Relaxed structures: Pnma Ru2Si(010) on Fd-3m HfMo2(110)

1 cell of Ru2Si(010) on 1 of HfMo2(110), with [100] along [1-10]; the film is strained by +2.1% and +1.3% in the plane and −1.8% along its normal. The learned potential PET-MAD placed the film on the substrate, for up to three pairs of terminations. DFT then relaxed up to 6 Å on each side of the interface, with the rest of the substrate held and the rest of the film rigid, and the same atoms of each slab alone.

The interface (10 Hf, 20 Mo, 24 Ru and 12 Si atoms), relaxed in r2SCAN+rVV10:
66
Lattice="5.3282 0 0 0 7.5353 0 0 0 38.4" pbc="T T F"
Mo 2.678 2.856 7.431
Mo 0.01 6.558 7.426
Mo 1.338 0.939 8.524
Mo 4 0.94 8.527
Hf 0.005 3.778 8.6
Hf 2.67 5.647 8.595
Mo 2.667 2.85 9.877
Mo 0.004 6.57 9.879
Hf 2.665 0.003 11.194
Hf 0 1.888 11.195
Mo 1.333 4.71 11.215
Mo 3.997 4.71 11.213
Mo 2.664 2.826 12.518
Mo 0 6.593 12.518
Mo 1.332 0.942 13.85
Mo 3.996 0.942 13.85
Hf 0 3.768 13.85
Hf 2.664 5.651 13.85
Mo 2.662 2.829 15.174
Mo 5.323 6.593 15.171
Hf 2.664 0.022 16.526
Hf 0 1.87 16.517
Mo 1.334 4.712 16.519
Mo 3.994 4.715 16.528
Mo 2.67 2.844 17.849
Mo 5.307 6.573 17.845
Mo 1.282 0.908 19.105
Hf 0.038 3.759 19.093
Mo 3.95 0.953 19.173
Hf 2.676 5.686 19.171
Ru 2.577 2.847 20.576
Ru 5.111 6.565 20.627
Ru 0.021 1.932 21.148
Ru 2.317 0.032 21.303
Si 4.211 4.393 21.431
Si 1.385 4.855 21.459
Si 3.8 6.533 23.048
Si 1.245 1.336 23.184
Ru 3.675 1.585 23.18
Ru 0.189 3.646 23.324
Ru 2.814 4.205 23.284
Ru 0.917 6.343 23.282
Ru 4.431 5.402 25.144
Ru 2.618 7.45 25.126
Ru 5.253 0.495 25.172
Ru 1.821 2.516 25.2
Si 4.237 2.862 25.2
Si 1.564 5.06 25.208
Si 1.124 1.287 27.141
Ru 3.563 1.609 27.131
Ru 0.899 6.285 27.13
Si 3.788 6.613 27.14
Ru 0.131 3.647 27.155
Ru 2.794 4.248 27.158
Ru 5.236 0.433 29.042
Ru 2.569 7.463 29.043
Ru 1.806 2.554 29.133
Si 4.24 2.757 29.126
Si 1.572 5.136 29.128
Ru 4.464 5.343 29.128
Ru 0.123 3.673 30.939
Ru 2.789 4.227 30.942
Si 1.02 1.384 31.05
Ru 3.613 1.457 31.061
Ru 0.948 6.436 31.06
Si 3.687 6.511 31.05

The strained slab of Pnma Ru2Si(010) alone (24 Ru and 12 Si atoms), relaxed in r2SCAN+rVV10:
36
Lattice="5.3282 0 0 0 7.5353 0 0 0 23.04" pbc="T T F"
Ru 1.758 2.699 6.611
Si 4.349 2.771 6.605
Si 1.685 5.203 6.605
Ru 4.422 5.273 6.611
Ru 5.282 0.487 6.725
Ru 2.619 7.487 6.725
Ru 3.57 1.636 8.543
Ru 0.906 6.337 8.543
Si 1.137 1.391 8.555
Ru 0.125 3.73 8.614
Ru 2.789 4.243 8.614
Si 3.801 6.582 8.554
Ru 5.259 0.51 10.527
Ru 1.812 2.569 10.541
Si 4.292 2.872 10.536
Si 1.628 5.101 10.536
Ru 4.475 5.405 10.542
Ru 2.594 7.464 10.526
Si 1.127 1.327 12.5
Ru 3.565 1.648 12.49
Ru 0.133 3.687 12.514
Ru 2.797 4.287 12.517
Ru 0.902 6.324 12.49
Si 3.791 6.652 12.499
Ru 5.238 0.472 14.402
Ru 2.571 7.502 14.402
Ru 1.808 2.594 14.492
Si 4.242 2.796 14.485
Si 1.574 5.175 14.487
Ru 4.466 5.383 14.487
Ru 0.125 3.713 16.299
Ru 2.791 4.266 16.301
Si 1.023 1.423 16.409
Ru 3.615 1.496 16.42
Ru 0.95 6.475 16.419
Si 3.69 6.551 16.409

The interface (10 Hf, 20 Mo, 24 Ru and 12 Si atoms), relaxed in r2SCAN+rVV10:
66
Lattice="5.3282 0 0 0 7.5353 0 0 0 38.4" pbc="T T F"
Mo 2.666 2.74 7.305
Mo 1.298 0.85 8.33
Mo 4.041 0.853 8.328
Hf 0.001 3.635 8.395
Hf 2.668 5.571 8.389
Mo 0.006 6.586 9.501
Mo 2.665 2.809 9.702
Hf 2.665 0 10.943
Hf 5.327 1.858 10.982
Mo 1.316 4.734 10.956
Mo 4.012 4.734 10.955
Mo 2.663 2.843 12.298
Mo 5.326 6.585 12.298
Mo 1.332 0.942 13.61
Mo 3.996 0.942 13.61
Hf 0 3.768 13.61
Hf 2.664 5.651 13.61
Mo 2.669 2.839 14.933
Mo 0 6.598 14.936
Hf 2.663 0.011 16.294
Hf 0.021 1.895 16.263
Mo 1.336 4.731 16.304
Mo 3.999 4.731 16.283
Mo 2.683 2.862 17.571
Mo 5.327 6.616 17.6
Mo 4.051 0.974 18.826
Mo 1.356 0.938 18.937
Hf 0.025 3.797 18.952
Hf 2.6 5.683 19.038
Mo 2.826 2.841 20.19
Ru 4.931 6.52 20.253
Ru 0.15 1.769 21.089
Ru 3.046 0.698 21.336
Ru 1.364 4.379 21.344
Si 4.002 4.715 21.424
Si 1.422 6.712 21.542
Ru 3.364 3.104 23.057
Si 0.883 3.005 23.292
Ru 0.87 0.509 23.401
Ru 5.256 5.384 23.355
Ru 2.659 5.91 23.388
Si 3.791 0.7 23.521
Si 4.112 4.419 25.229
Ru 5.109 2.14 25.295
Ru 1.671 4.197 25.251
Si 1.5 6.719 25.34
Ru 2.447 1.584 25.357
Ru 4.359 6.986 25.374
Ru 0.774 0.434 27.267
Si 3.663 0.762 27.277
Si 0.999 2.972 27.278
Ru 3.438 3.293 27.267
Ru 0.005 5.332 27.292
Ru 2.669 5.933 27.295
Ru 2.444 1.612 29.179
Ru 5.11 2.117 29.179
Ru 1.681 4.239 29.27
Si 4.115 4.441 29.263
Si 1.447 6.82 29.264
Ru 4.339 7.028 29.265
Ru 5.326 5.358 31.076
Ru 2.664 5.911 31.079
Ru 0.822 0.585 31.197
Si 3.562 0.661 31.187
Si 0.895 3.068 31.187
Ru 3.488 3.141 31.197

The interface (10 Hf, 20 Mo, 24 Ru and 12 Si atoms), relaxed in r2SCAN+rVV10:
66
Lattice="5.3282 0 0 0 7.5353 0 0 0 36" pbc="T T F"
Mo 1.347 4.705 6.524
Mo 4.012 4.718 6.531
Hf 0.004 1.958 6.577
Hf 2.664 7.462 6.577
Mo 2.671 2.847 7.664
Mo 0.002 6.579 7.669
Mo 1.33 0.94 9.034
Mo 3.995 0.946 9.034
Hf 0.001 3.805 9.089
Hf 2.663 5.62 9.09
Mo 2.662 2.804 10.415
Mo 5.327 6.613 10.416
Hf 2.664 0 11.715
Hf 0 1.884 11.715
Mo 1.332 4.71 11.715
Mo 3.996 4.71 11.715
Mo 2.664 2.826 13.047
Mo 0 6.593 13.047
Mo 1.333 0.94 14.362
Mo 3.997 0.943 14.362
Hf 5.323 3.776 14.388
Hf 2.659 5.643 14.388
Mo 2.666 2.847 15.73
Mo 0.002 6.572 15.73
Hf 2.675 0.076 16.972
Hf 0.011 1.807 16.972
Mo 1.312 4.698 17.039
Mo 3.976 4.72 17.039
Mo 2.673 2.844 18.458
Mo 0.01 6.574 18.458
Ru 5.302 3.196 19.136
Ru 2.639 6.22 19.134
Ru 4.121 0.861 19.582
Ru 1.457 1.021 19.585
Si 3.748 4.522 20.11
Si 1.083 4.896 20.109
Si 0.47 2.036 21.546
Si 3.135 7.384 21.545
Ru 3.189 2.431 21.557
Ru 0.522 6.989 21.559
Ru 5.063 4.425 22.003
Ru 2.399 4.995 22.002
Ru 2.105 0.665 23.595
Ru 4.77 1.219 23.597
Ru 1.359 3.179 23.624
Ru 4.022 6.241 23.625
Si 3.73 3.566 23.74
Si 1.066 5.852 23.741
Si 0.654 2.05 25.621
Ru 3.093 2.371 25.611
Ru 4.989 4.41 25.635
Ru 2.324 5.01 25.638
Ru 0.429 7.047 25.611
Si 3.319 7.375 25.62
Ru 2.099 0.69 27.523
Ru 4.766 1.195 27.523
Ru 1.336 3.317 27.613
Si 3.77 3.519 27.606
Si 1.102 5.898 27.608
Ru 3.994 6.105 27.608
Ru 4.981 4.436 29.42
Ru 2.319 4.989 29.422
Si 0.551 2.146 29.53
Ru 3.143 2.219 29.541
Ru 0.478 7.198 29.541
Si 3.217 7.274 29.53
